Relaxed crystal structures

LuCu2O4 (I41/a), relaxed in HSE06:
{"group": "I4_1/a", "origin": 2, "cell": {"a": 5.593, "c": 9.476}, "sites": [["Lu", "4a", 0, 0.25, 0.125], ["Cu", "8d", 0, 0, 0.5], ["O", "16f", 0.1478, 0.0439, 0.3223]]}

LuCrO4 (I41/amd), relaxed in HSE06:
{"group": "I4_1/amd", "origin": 2, "cell": {"a": 7.028, "c": 6.159}, "sites": [["Lu", "4a", 0, 0.75, 0.125], ["Cr", "4b", 0, 0.25, 0.375], ["O", "16h", 0, 0.0663, 0.2005]]}

Lu2MnTiO6 (P21/c), relaxed in HSE06:
{"group": "P2_1/c", "cell": {"a": 5.254, "b": 5.596, "c": 9.313, "beta": 123.63}, "sites": [["Lu", "4e", 0.2211, 0.0679, 0.7449], ["Mn", "2a", 0, 0, 0], ["Ti", "2d", 0.5, 0, 0.5], ["O", "4e", 0.142, 0.1821, 0.44], ["O", "4e", 0.2464, 0.7083, 0.4229], ["O", "4e", 0.399, 0.0599, 0.2659]]}

LuZnFeO4 (P21/m), relaxed in HSE06:
{"group": "P2_1/m", "cell": {"a": 5.93, "b": 3.421, "c": 8.652, "beta": 103.29}, "sites": [["Lu", "2e", 0.7434, 0.25, -0.0061], ["Fe", "2e", 0.963, 0.25, 0.6455], ["Zn", "2e", 0.5324, 0.25, 0.3587], ["O", "2e", 0.0443, 0.25, 0.8745], ["O", "2e", 0.4613, 0.25, 0.1231], ["O", "2e", 0.8983, 0.25, 0.3846], ["O", "2e", 0.6377, 0.25, 0.6139]]}

LuZnFeO4 (P2/m), relaxed in HSE06:
{"group": "P2/m", "cell": {"a": 5.897, "b": 3.402, "c": 8.738, "beta": 103.37}, "sites": [["Lu", "1a", 0, 0, 0], ["Lu", "1e", 0.5, 0.5, 0], ["Fe", "2m", 0.2126, 0, 0.6402], ["Zn", "2n", 0.716, 0.5, 0.6495], ["O", "2m", 0.2905, 0, 0.8702], ["O", "2n", 0.7907, 0.5, 0.8811], ["O", "2m", 0.1223, 0, 0.3898], ["O", "2n", 0.6389, 0.5, 0.3801]]}
